Relaxed structures from a DFT study of these cases:
- isopropoxodimethylaluminium adsorbed on a full inhibitor layer of bis(dimethylamino)dimethylsilane (bound by SiMe2(NMe2)2 + H* → SiC4H12N* + C2H7N; 1.8 per nm²) on amorphous Al2O3 with 7.2 OH per nm²
- the reaction O-H* + AlMe2(OiPr) → O-AlMe(OiPr)* + CH4 (AlMe2(OiPr) = isopropoxodimethylaluminium) at a full inhibitor layer of bis(dimethylamino)dimethylsilane (bound by SiMe2(NMe2)2 + H* → SiC4H12N* + C2H7N; 1.8 per nm²) on amorphous Al2O3 with 7.2 OH per nm²
- the reaction O-H* + AlMe2(OiPr) → O-AlMe2* + iPrOH (AlMe2(OiPr) = isopropoxodimethylaluminium) at a full inhibitor layer of bis(dimethylamino)dimethylsilane (bound by SiMe2(NMe2)2 + H* → SiC4H12N* + C2H7N; 1.8 per nm²) on amorphous Al2O3 with 7.2 OH per nm²
- the reaction O-[C4H12NSi]* + AlMe2(OiPr) → O-AlMe(OiPr)* + [C4H12NSi]Me (AlMe2(OiPr) = isopropoxodimethylaluminium) at a full inhibitor layer of bis(dimethylamino)dimethylsilane (bound by SiMe2(NMe2)2 + H* → SiC4H12N* + C2H7N; 1.8 per nm²) on amorphous Al2O3 with 7.2 OH per nm²
- isopropoxodimethylaluminium adsorbed on a full inhibitor layer of bis(dimethylamino)dimethylsilane (bound by SiMe2(NMe2)2 + H* → SiC4H12N* + C2H7N; 1.8 per nm²), less one molecule per cell, on amorphous Al2O3 with 7.2 OH per nm²
- the reaction O-H* + AlMe2(OiPr) → O-AlMe(OiPr)* + CH4 (AlMe2(OiPr) = isopropoxodimethylaluminium) at a full inhibitor layer of bis(dimethylamino)dimethylsilane (bound by SiMe2(NMe2)2 + H* → SiC4H12N* + C2H7N; 1.8 per nm²), less one molecule per cell, on amorphous Al2O3 with 7.2 OH per nm²
- the reaction O-H* + AlMe2(OiPr) → O-AlMe2* + iPrOH (AlMe2(OiPr) = isopropoxodimethylaluminium) at a full inhibitor layer of bis(dimethylamino)dimethylsilane (bound by SiMe2(NMe2)2 + H* → SiC4H12N* + C2H7N; 1.8 per nm²), less one molecule per cell, on amorphous Al2O3 with 7.2 OH per nm²
- the reaction O-[C4H12NSi]* + AlMe2(OiPr) → O-AlMe(OiPr)* + [C4H12NSi]Me (AlMe2(OiPr) = isopropoxodimethylaluminium) at a full inhibitor layer of bis(dimethylamino)dimethylsilane (bound by SiMe2(NMe2)2 + H* → SiC4H12N* + C2H7N; 1.8 per nm²), less one molecule per cell, on amorphous Al2O3 with 7.2 OH per nm²

They can include metastable forms and reference structures, such as a clean host or a free molecule. Learned potentials proposed many of the starting structures, and made any amorphous part.

A slab (Al37C13H49N2O62Si2), relaxed in r2SCAN+rVV10 with the first 52 atoms held:
165
Lattice="10.3634 0 0 -0.0736 10.699 0 0 0 30" pbc="T T F"
H 0.559 4.656 6
H 9.607 0.713 6.199
H 5.632 10.403 6.731
O 0.467 5.129 6.829
O 9.748 10.666 6.761
H 9.216 6.821 7.071
O 5.081 10.394 7.52
H 5.85 3.325 7.611
H 1.074 0.032 7.696
O 8.667 6.339 7.703
O 9.895 2.857 7.856
O 7.309 9.059 7.923
O 7.394 1.112 8.008
O 5.21 2.731 8.013
O 2.407 3.369 8.13
Al 9.449 4.684 8.081
Al 1.776 5.05 8.104
O 2.843 6.349 8.106
Al 8.641 10.293 8.097
O 1.708 0.529 8.281
Al 1.059 2.227 8.485
Al 5.694 1.061 8.626
O 7.882 4.029 8.639
O 9.609 8.793 8.656
Al 8.473 2.212 8.85
Al 5.698 9.097 8.78
Al 8.071 7.672 8.858
O 3.776 9.044 9.201
Al 3.864 3.176 9.336
O 0.419 4.942 9.326
O 9.387 0.712 9.424
Al 3.141 7.388 9.432
O 4.031 1.361 9.509
O 6.329 7.542 9.528
Al 2.936 10.63 9.5
O 5.972 10.427 9.972
Al 6.879 4.149 10.114
O 0.801 2.328 10.245
O 5.134 4.168 10.174
Al 10.305 8.272 10.16
O 1.593 7.613 10.329
O 9.011 7.104 10.36
O 7.605 2.534 10.503
O 2.728 4.054 10.619
Al 0.226 0.58 10.739
O 4.096 6.629 10.674
Al 0.954 4.024 10.781
O 1.936 10.629 10.955
O 7.274 5.504 11.122
Al 5.875 6.843 11.183
O 9.971 9.604 11.252
Al 4.009 4.947 11.604
Al 5.882 10.11 11.634
Al 8.895 5.926 11.705
O 10.058 4.54 11.956
Al 8.011 1.815 12.087
Al 1.99 7.259 12.079
O 9.735 1.32 12.23
O 6.368 8.451 12.205
O 4.383 10.542 12.474
O 6.881 0.546 12.577
O 2.478 5.644 12.57
O 5.239 5.97 12.618
O 4.513 3.568 12.744
O 0.276 7.413 12.663
Al 2.549 10.407 12.69
Al 10.105 9.118 12.895
O 2.714 8.545 13.051
O 7.633 3.13 13.164
O 2.315 1.423 13.34
O 8.62 5.904 13.517
O 0.858 10.239 13.56
Al 0.376 1.219 13.744
Al 6.012 3.353 13.746
Al 3.505 2.589 13.818
Al 9.676 4.335 13.828
Al 7.074 8.521 13.889
O 8.822 8.593 13.935
Al 5.378 0.248 14.001
O 0.346 2.925 14.333
Al 2.276 5.348 14.319
Al 5.133 6.155 14.319
O 5.097 1.92 14.454
O 0.554 5.503 14.543
Al 9.972 7.033 14.459
H 1.268 3.251 14.656
O 2.688 3.749 14.82
O 6.495 7.152 14.812
O 6.636 10.017 14.803
O 6.044 4.72 14.898
O 3.494 6.58 14.852
Al 2.85 8.334 14.908
O 3.93 9.968 14.858
O 9.378 0.996 15.017
Al 7.647 5.626 15.086
O 0.991 8.051 15.201
O 8.633 4.104 15.353
Al 8.033 10.681 15.709
H 3.978 9.989 15.829
O 8.859 6.727 15.939
Al 9.097 2.526 16.037
H 0.771 8.349 16.112
H 8.548 7.581 16.313
O 7.513 1.504 16.571
O 3.158 8.558 16.657
O 8.517 9.367 16.726
H 4.516 2.616 16.814
H 4.299 0.872 16.974
H 1.633 10.632 16.992
H 6.814 4.196 17.108
H 9.416 9.328 17.078
H 1.25 5.993 17.163
C 4.724 1.756 17.452
O 9.997 2.607 17.469
H 2.931 5.678 17.617
H 0.206 0.233 17.875
Si 6.523 1.585 17.916
C 2.023 6.221 17.903
C 1.089 10.403 17.911
Si 2.418 8.037 17.987
N 0.895 8.952 18.04
C 6.582 4.26 18.17
H 1.891 2.864 18.333
H 5.503 4.471 18.254
H 6.427 9.867 18.322
H 4.19 1.887 18.398
H 7.13 5.101 18.6
H 9.419 5.564 18.666
H 1.72 0.126 18.76
N 6.952 3.008 18.83
C 6.726 0.048 18.93
H 1.676 5.811 18.85
Al 9.915 3.08 19.13
H 9.453 9.114 19.139
O 1.56 3.147 19.197
C 0.076 8.647 19.22
H 10.291 7.571 19.307
H 7.669 10.631 19.305
H 4.406 7.875 19.433
C 3.461 8.421 19.486
H 3.707 9.485 19.533
C 9.511 4.963 19.578
H 3.498 3.584 19.679
H 6.038 0.043 19.78
H 3.154 1.113 20.024
H 0.538 9.018 20.146
C 6.54 3.041 20.229
C 2.612 3.21 20.203
H 8.598 5.116 20.158
H 10.312 5.412 20.172
H 10.253 0.805 20.344
H 5.479 3.31 20.336
H 2.968 8.146 20.421
C 9.681 1.715 20.551
H 8.654 1.399 20.738
H 6.698 2.077 20.708
C 2.883 1.838 20.791
H 7.125 3.783 20.779
H 2.09 5.206 20.859
H 1.999 1.469 21.312
C 2.207 4.204 21.267
H 3.708 1.9 21.503
H 10.05 2.101 21.51
H 1.27 3.904 21.738
H 2.981 4.234 22.035

A slab (Al37C10H41N2O61Si2), relaxed in r2SCAN+rVV10 with the first 52 atoms held:
153
Lattice="10.3634 0 0 -0.0736 10.699 0 0 0 30" pbc="T T F"
H 0.559 4.656 6
H 9.607 0.713 6.199
H 5.632 10.403 6.731
O 0.467 5.129 6.829
O 9.748 10.666 6.761
H 9.216 6.821 7.071
O 5.081 10.394 7.52
H 5.85 3.325 7.611
H 1.074 0.032 7.696
O 8.667 6.339 7.703
O 9.895 2.857 7.856
O 7.309 9.059 7.923
O 7.394 1.112 8.008
O 5.21 2.731 8.013
O 2.407 3.369 8.13
Al 9.449 4.684 8.081
Al 1.776 5.05 8.104
O 2.843 6.349 8.106
Al 8.641 10.293 8.097
O 1.708 0.529 8.281
Al 1.059 2.227 8.485
Al 5.694 1.061 8.626
O 7.882 4.029 8.639
O 9.609 8.793 8.656
Al 8.473 2.212 8.85
Al 5.698 9.097 8.78
Al 8.071 7.672 8.858
O 3.776 9.044 9.201
Al 3.864 3.176 9.336
O 0.419 4.942 9.326
O 9.387 0.712 9.424
Al 3.141 7.388 9.432
O 4.031 1.361 9.509
O 6.329 7.542 9.528
Al 2.936 10.63 9.5
O 5.972 10.427 9.972
Al 6.879 4.149 10.114
O 0.801 2.328 10.245
O 5.134 4.168 10.174
Al 10.305 8.272 10.16
O 1.593 7.613 10.329
O 9.011 7.104 10.36
O 7.605 2.534 10.503
O 2.728 4.054 10.619
Al 0.226 0.58 10.739
O 4.096 6.629 10.674
Al 0.954 4.024 10.781
O 1.936 10.629 10.955
O 7.274 5.504 11.122
Al 5.875 6.843 11.183
O 9.971 9.604 11.252
Al 4.009 4.947 11.604
Al 5.88 10.113 11.636
Al 8.893 5.926 11.703
O 10.06 4.536 11.962
Al 8.006 1.815 12.089
Al 1.992 7.265 12.082
O 9.738 1.331 12.223
O 6.366 8.45 12.199
O 4.379 10.542 12.478
O 6.881 0.544 12.578
O 2.473 5.645 12.565
O 5.241 5.966 12.616
O 0.28 7.423 12.674
Al 2.545 10.403 12.693
O 4.503 3.572 12.755
Al 10.097 9.121 12.896
O 2.723 8.542 13.06
O 7.615 3.125 13.165
O 2.293 1.433 13.32
O 8.62 5.917 13.51
O 0.861 10.233 13.555
Al 0.378 1.213 13.733
Al 3.487 2.588 13.815
Al 6.001 3.348 13.762
Al 9.684 4.353 13.826
Al 7.068 8.519 13.882
O 8.817 8.601 13.942
Al 5.354 0.246 14.011
Al 2.27 5.351 14.314
Al 5.129 6.15 14.318
O 0.312 2.91 14.404
O 5.073 1.918 14.462
O 0.551 5.509 14.543
Al 9.977 7.046 14.472
H 1.263 3.248 14.7
O 2.639 3.737 14.801
O 3.492 6.569 14.847
O 6.491 7.149 14.802
O 6.608 10.004 14.799
O 6.036 4.719 14.914
Al 2.852 8.331 14.923
O 3.88 10.01 14.871
O 9.361 0.957 14.965
Al 7.64 5.63 15.071
O 1 8.048 15.229
O 8.631 4.119 15.333
Al 8.012 10.68 15.689
H 3.915 10.049 15.842
Al 9.159 2.521 15.933
O 8.85 6.73 15.94
H 0.802 8.299 16.167
H 8.537 7.581 16.317
O 7.492 1.525 16.5
O 3.215 8.525 16.662
O 8.492 9.386 16.736
H 4.786 3.098 16.833
H 1.621 10.572 17.008
H 4.263 1.438 17.051
H 9.399 9.366 17.063
H 1.337 5.891 17.262
O 9.909 2.54 17.445
H 7.539 4.399 17.42
C 4.839 2.246 17.509
H 3.06 5.644 17.562
H 0.221 0.128 17.941
Si 6.569 1.674 17.866
C 2.163 6.151 17.932
C 1.111 10.312 17.937
Si 2.494 7.982 17.998
N 0.944 8.852 18.03
H 6.05 9.983 18.095
H 5.997 4.483 18.316
H 4.325 2.51 18.438
C 7.071 4.294 18.399
H 1.76 0.028 18.776
C 6.51 0.057 18.767
N 7.345 2.929 18.923
H 1.926 5.73 18.909
Al 9.444 2.79 19.084
H 7.515 5.032 19.066
H 9.877 5.342 19.096
H 9.451 8.869 19.059
H 7.415 10.424 19.11
C 0.107 8.491 19.181
H 0.052 7.407 19.276
H 4.496 7.955 19.443
C 3.503 8.409 19.506
H 5.833 0.108 19.621
H 3.644 9.487 19.604
C 9.904 4.552 19.851
H 0.499 8.906 20.119
H 9.302 0.355 20.174
H 0.565 4.519 20.24
C 6.798 2.849 20.302
H 5.718 3.029 20.314
C 9.738 1.333 20.391
H 3.03 8.046 20.422
H 0.452 1.164 20.503
H 7.011 1.873 20.732
H 9.28 4.877 20.692
H 7.28 3.61 20.918
H 9.382 1.629 21.384

A slab (Al37C13H49N2O62Si2), relaxed in r2SCAN+rVV10 with the first 52 atoms held:
165
Lattice="10.3634 0 0 -0.0736 10.699 0 0 0 30" pbc="T T F"
H 0.559 4.656 6
H 9.607 0.713 6.199
H 5.632 10.403 6.731
O 0.467 5.129 6.829
O 9.748 10.666 6.761
H 9.216 6.821 7.071
O 5.081 10.394 7.52
H 5.85 3.325 7.611
H 1.074 0.032 7.696
O 8.667 6.339 7.703
O 9.895 2.857 7.856
O 7.309 9.059 7.923
O 7.394 1.112 8.008
O 5.21 2.731 8.013
O 2.407 3.369 8.13
Al 9.449 4.684 8.081
Al 1.776 5.05 8.104
O 2.843 6.349 8.106
Al 8.641 10.293 8.097
O 1.708 0.529 8.281
Al 1.059 2.227 8.485
Al 5.694 1.061 8.626
O 7.882 4.029 8.639
O 9.609 8.793 8.656
Al 8.473 2.212 8.85
Al 5.698 9.097 8.78
Al 8.071 7.672 8.858
O 3.776 9.044 9.201
Al 3.864 3.176 9.336
O 0.419 4.942 9.326
O 9.387 0.712 9.424
Al 3.141 7.388 9.432
O 4.031 1.361 9.509
O 6.329 7.542 9.528
Al 2.936 10.63 9.5
O 5.972 10.427 9.972
Al 6.879 4.149 10.114
O 0.801 2.328 10.245
O 5.134 4.168 10.174
Al 10.305 8.272 10.16
O 1.593 7.613 10.329
O 9.011 7.104 10.36
O 7.605 2.534 10.503
O 2.728 4.054 10.619
Al 0.226 0.58 10.739
O 4.096 6.629 10.674
Al 0.954 4.024 10.781
O 1.936 10.629 10.955
O 7.274 5.504 11.122
Al 5.875 6.843 11.183
O 9.971 9.604 11.252
Al 4.009 4.947 11.604
Al 5.884 10.123 11.641
Al 8.893 5.929 11.702
O 10.056 4.539 11.96
Al 8.016 1.817 12.089
Al 1.989 7.261 12.087
O 9.747 1.339 12.204
O 6.367 8.451 12.191
O 4.385 10.53 12.503
O 6.888 0.552 12.577
O 2.474 5.644 12.581
O 5.242 5.961 12.61
O 0.266 7.421 12.668
Al 2.546 10.394 12.692
O 4.516 3.563 12.756
Al 10.094 9.124 12.898
O 2.725 8.535 13.067
O 7.634 3.127 13.176
O 2.301 1.431 13.316
O 8.611 5.919 13.514
O 0.87 10.233 13.538
Al 0.39 1.212 13.707
Al 3.489 2.591 13.813
Al 6.011 3.335 13.767
Al 9.669 4.352 13.822
Al 7.062 8.512 13.869
Al 5.34 0.232 14.042
O 8.811 8.623 13.959
Al 2.262 5.36 14.341
Al 5.132 6.147 14.307
O 0.304 2.908 14.391
O 5.068 1.911 14.486
O 0.538 5.507 14.538
Al 9.961 7.038 14.461
H 1.258 3.25 14.692
O 2.628 3.733 14.794
O 3.504 6.574 14.848
O 6.489 7.148 14.792
O 6.608 9.992 14.794
O 9.354 0.94 14.881
O 6.043 4.717 14.904
Al 2.844 8.325 14.942
O 3.855 9.994 14.91
Al 7.638 5.631 15.089
O 0.985 8.057 15.178
O 8.636 4.119 15.356
Al 8.056 10.639 15.652
Al 9.199 2.495 15.869
O 8.845 6.745 15.936
H 3.812 10.136 15.869
H 0.816 8.305 16.096
H 8.59 7.595 16.358
H 2.437 1.187 16.544
O 7.584 1.493 16.495
O 3.054 8.483 16.71
O 8.587 9.426 16.768
H 4.496 2.301 17.018
H 5.545 3.703 17.051
H 5.092 5.842 17.058
O 10.057 2.458 17.327
H 3.291 4.465 17.391
H 1.453 0.183 17.618
C 2.346 0.804 17.562
C 5.265 2.806 17.603
H 1.586 4.102 17.639
H 8.902 9.835 17.6
H 5.745 7.371 17.669
H 5.562 10.179 17.704
H 3.214 0.205 17.831
H 0.012 5.792 17.807
N 2.082 6.137 17.769
C 4.986 6.6 17.833
Si 6.696 1.681 17.872
H 8.098 4.211 17.905
Si 3.286 7.388 17.886
C 2.414 4.736 17.974
H 0.477 7.475 18.06
H 2.25 1.658 18.229
C 0.757 6.44 18.279
C 6.129 0.037 18.508
H 4.811 3.106 18.551
H 5.198 6.118 18.792
Al 9.729 1.892 18.906
C 7.792 3.959 18.921
H 6.877 10.124 18.876
H 2.607 4.49 19.034
O 9.456 0.159 19.061
N 7.778 2.48 19.101
H 6.809 4.389 19.126
H 0.353 9.313 19.149
H 8.412 8.387 19.204
H 5.394 0.17 19.305
H 0.685 6.311 19.374
C 3.181 8.268 19.536
H 8.52 4.397 19.607
H 2.337 8.956 19.594
H 4.089 8.849 19.716
C 9.962 9.792 19.792
C 8.897 8.75 20.113
H 0.313 3.89 20.239
H 1.398 2.532 20.345
C 0.337 2.802 20.36
H 3.085 7.549 20.356
C 7.315 2.178 20.478
H 6.27 2.475 20.623
H 9.343 7.894 20.624
H 7.421 1.113 20.675
H 1.182 0.247 20.839
H 8.134 9.18 20.767
C 0.296 10.255 21.061
H 7.931 2.73 21.189
H 10.345 2.576 21.369
H 0.713 9.399 21.594
H 10.022 0.062 21.72

A slab (Al37C12H45N2O62Si2), relaxed in r2SCAN+rVV10 with the first 52 atoms held:
160
Lattice="10.3634 0 0 -0.0736 10.699 0 0 0 30" pbc="T T F"
H 0.559 4.656 6
H 9.607 0.713 6.199
H 5.632 10.403 6.731
O 0.467 5.129 6.829
O 9.748 10.666 6.761
H 9.216 6.821 7.071
O 5.081 10.394 7.52
H 5.85 3.325 7.611
H 1.074 0.032 7.696
O 8.667 6.339 7.703
O 9.895 2.857 7.856
O 7.309 9.059 7.923
O 7.394 1.112 8.008
O 5.21 2.731 8.013
O 2.407 3.369 8.13
Al 9.449 4.684 8.081
Al 1.776 5.05 8.104
O 2.843 6.349 8.106
Al 8.641 10.293 8.097
O 1.708 0.529 8.281
Al 1.059 2.227 8.485
Al 5.694 1.061 8.626
O 7.882 4.029 8.639
O 9.609 8.793 8.656
Al 8.473 2.212 8.85
Al 5.698 9.097 8.78
Al 8.071 7.672 8.858
O 3.776 9.044 9.201
Al 3.864 3.176 9.336
O 0.419 4.942 9.326
O 9.387 0.712 9.424
Al 3.141 7.388 9.432
O 4.031 1.361 9.509
O 6.329 7.542 9.528
Al 2.936 10.63 9.5
O 5.972 10.427 9.972
Al 6.879 4.149 10.114
O 0.801 2.328 10.245
O 5.134 4.168 10.174
Al 10.305 8.272 10.16
O 1.593 7.613 10.329
O 9.011 7.104 10.36
O 7.605 2.534 10.503
O 2.728 4.054 10.619
Al 0.226 0.58 10.739
O 4.096 6.629 10.674
Al 0.954 4.024 10.781
O 1.936 10.629 10.955
O 7.274 5.504 11.122
Al 5.875 6.843 11.183
O 9.971 9.604 11.252
Al 4.009 4.947 11.604
Al 5.884 10.123 11.641
Al 8.894 5.929 11.703
O 10.058 4.54 11.961
Al 8.015 1.818 12.089
Al 1.987 7.261 12.088
O 9.748 1.343 12.199
O 6.367 8.45 12.189
O 4.385 10.529 12.505
O 6.889 0.551 12.577
O 2.476 5.646 12.585
O 5.241 5.962 12.612
O 0.263 7.418 12.665
Al 2.546 10.397 12.689
O 4.514 3.565 12.76
Al 10.095 9.122 12.898
O 2.721 8.537 13.067
O 7.632 3.128 13.177
O 2.302 1.433 13.311
O 8.611 5.915 13.517
O 0.87 10.234 13.534
Al 0.391 1.214 13.699
Al 3.489 2.591 13.818
Al 6.01 3.335 13.768
Al 9.672 4.353 13.823
Al 7.06 8.509 13.867
Al 5.342 0.233 14.043
O 8.809 8.619 13.956
Al 2.263 5.363 14.346
Al 5.13 6.148 14.31
O 0.307 2.907 14.387
O 5.07 1.912 14.489
O 0.538 5.509 14.541
Al 9.956 7.037 14.462
H 1.262 3.25 14.692
O 2.626 3.735 14.796
O 6.49 7.145 14.793
O 6.61 9.989 14.791
O 9.348 0.938 14.861
O 6.04 4.715 14.908
O 3.502 6.583 14.855
Al 2.835 8.333 14.941
O 3.865 9.994 14.914
Al 7.638 5.625 15.092
O 0.975 8.063 15.173
O 8.642 4.112 15.363
Al 8.062 10.633 15.642
Al 9.211 2.483 15.86
O 8.841 6.741 15.937
H 3.842 10.096 15.88
H 0.787 8.362 16.072
H 8.587 7.592 16.357
O 7.59 1.484 16.492
O 3.032 8.522 16.713
O 8.602 9.42 16.754
H 5.475 3.625 17.02
H 4.451 2.205 17.113
H 5.1 5.879 17.077
O 10.103 2.399 17.299
H 3.355 4.513 17.446
C 5.245 2.75 17.628
H 5.743 7.436 17.63
H 8.923 9.826 17.586
H 1.654 4.114 17.657
H 5.571 10.156 17.712
H 0.037 5.786 17.78
N 2.103 6.161 17.775
C 4.995 6.662 17.83
Si 6.708 1.653 17.874
H 8.111 4.176 17.861
Si 3.286 7.431 17.89
C 2.459 4.771 18.004
H 0.474 7.474 18.043
C 0.766 6.443 18.265
C 6.15 0.008 18.513
H 4.838 3.086 18.585
H 5.23 6.214 18.8
Al 9.759 1.848 18.88
C 7.821 3.935 18.885
H 6.895 10.089 18.875
O 9.47 0.119 19.05
N 7.806 2.458 19.082
H 6.842 4.37 19.1
H 2.632 4.541 19.071
H 8.437 8.34 19.153
H 0.376 9.283 19.167
H 5.418 0.145 19.314
H 0.678 6.31 19.358
C 3.183 8.331 19.531
H 2.429 9.119 19.529
H 8.561 4.38 19.553
H 4.145 8.802 19.755
C 9.964 9.75 19.791
C 8.898 8.699 20.076
H 1.461 2.493 20.232
H 0.359 3.841 20.207
C 0.399 2.752 20.312
H 2.957 7.648 20.355
C 7.363 2.173 20.469
H 6.325 2.482 20.63
H 9.337 7.843 20.591
H 7.461 1.107 20.672
H 8.116 9.119 20.715
H 1.135 0.217 20.896
C 0.254 10.209 21.084
H 7.998 2.722 21.166
H 0.098 2.505 21.333
H 0.669 9.352 21.618
H 9.88 10.695 21.73

A slab (Al36C8H36N2O61Si2), relaxed in r2SCAN+rVV10 with the first 52 atoms held:
145
Lattice="10.3634 0 0 -0.0736 10.699 0 0 0 27.5" pbc="T T F"
H 0.559 4.656 6
H 9.607 0.713 6.199
H 5.632 10.403 6.731
O 0.467 5.129 6.829
O 9.748 10.666 6.761
H 9.216 6.821 7.071
O 5.081 10.394 7.52
H 5.85 3.325 7.611
H 1.074 0.032 7.696
O 8.667 6.339 7.703
O 9.895 2.857 7.856
O 7.309 9.059 7.923
O 7.394 1.112 8.008
O 5.21 2.731 8.013
O 2.407 3.369 8.13
Al 9.449 4.684 8.081
Al 1.776 5.05 8.104
O 2.843 6.349 8.106
Al 8.641 10.293 8.097
O 1.708 0.529 8.281
Al 1.059 2.227 8.485
Al 5.694 1.061 8.626
O 7.882 4.029 8.639
O 9.609 8.793 8.656
Al 8.473 2.212 8.85
Al 5.698 9.097 8.78
Al 8.071 7.672 8.858
O 3.776 9.044 9.201
Al 3.864 3.176 9.336
O 0.419 4.942 9.326
O 9.387 0.712 9.424
Al 3.141 7.388 9.432
O 4.031 1.361 9.509
O 6.329 7.542 9.528
Al 2.936 10.63 9.5
O 5.972 10.427 9.972
Al 6.879 4.149 10.114
O 0.801 2.328 10.245
O 5.134 4.168 10.174
Al 10.305 8.272 10.16
O 1.593 7.613 10.329
O 9.011 7.104 10.36
O 7.605 2.534 10.503
O 2.728 4.054 10.619
Al 0.226 0.58 10.739
O 4.096 6.629 10.674
Al 0.954 4.024 10.781
O 1.936 10.629 10.955
O 7.274 5.504 11.122
Al 5.875 6.843 11.183
O 9.971 9.604 11.252
Al 4.009 4.947 11.604
Al 5.879 10.117 11.641
Al 8.892 5.934 11.702
O 10.055 4.546 11.951
Al 8.009 1.813 12.088
Al 1.991 7.263 12.083
O 9.738 1.325 12.213
O 6.366 8.453 12.205
O 4.384 10.535 12.505
O 6.88 0.548 12.581
O 2.476 5.643 12.568
O 5.236 5.97 12.617
O 0.272 7.415 12.66
Al 2.549 10.395 12.688
O 4.51 3.566 12.764
Al 10.1 9.117 12.894
O 2.724 8.535 13.068
O 7.624 3.115 13.179
O 2.311 1.422 13.335
O 8.615 5.919 13.512
O 0.872 10.229 13.535
Al 0.393 1.208 13.713
Al 3.495 2.588 13.83
Al 6.008 3.341 13.775
Al 9.679 4.36 13.809
Al 7.068 8.524 13.889
O 8.817 8.599 13.94
Al 5.359 0.236 14.039
O 0.316 2.92 14.323
Al 2.273 5.351 14.315
Al 5.133 6.155 14.318
O 5.073 1.913 14.495
O 0.552 5.513 14.539
Al 9.959 7.041 14.456
H 1.252 3.249 14.648
O 2.64 3.738 14.813
O 6.491 7.155 14.812
O 6.637 10.018 14.811
O 9.405 0.938 14.946
O 6.046 4.724 14.9
O 3.492 6.571 14.86
Al 2.836 8.328 14.94
O 3.913 9.952 14.915
Al 7.642 5.621 15.093
O 0.967 8.064 15.194
O 8.652 4.125 15.335
Al 8.055 10.676 15.7
Al 9.154 2.513 15.892
O 8.854 6.733 15.942
H 3.945 10.04 15.883
H 0.747 8.378 16.097
H 8.543 7.587 16.317
O 7.649 1.543 16.527
O 3.061 8.498 16.705
O 8.504 9.382 16.761
H 4.562 1.235 16.917
H 9.397 9.351 17.13
H 0.979 5.969 17.205
O 10.166 2.584 17.289
H 0.423 3.311 17.365
H 4.407 3.45 17.42
H 5.158 5.038 17.359
H 2.679 5.535 17.445
H 5.308 10.515 17.611
H 1.725 10.634 17.576
C 5.16 0.878 17.757
Si 6.745 1.841 17.92
C 5.098 4.111 17.944
C 1.844 6.105 17.862
H 7.47 5.333 17.986
Si 2.329 7.907 18.013
N 6.408 3.51 18.081
H 0.175 0.132 18.229
N 0.815 8.826 18.165
C 1.034 10.27 18.337
H 8.38 3.977 18.65
C 7.39 4.434 18.616
H 4.554 0.963 18.662
H 1.603 5.668 18.834
H 4.663 4.367 18.921
H 10.029 7.269 19.002
H 7.912 0.137 19.237
C 10.265 8.317 19.195
H 9.326 8.877 19.183
C 7.781 1.218 19.33
H 8.774 1.673 19.313
H 1.448 10.513 19.327
H 4.32 7.544 19.406
C 3.42 8.158 19.503
H 7.122 4.775 19.626
H 3.743 9.197 19.589
H 0.324 8.404 20.207
H 7.313 1.425 20.295
H 2.927 7.875 20.436
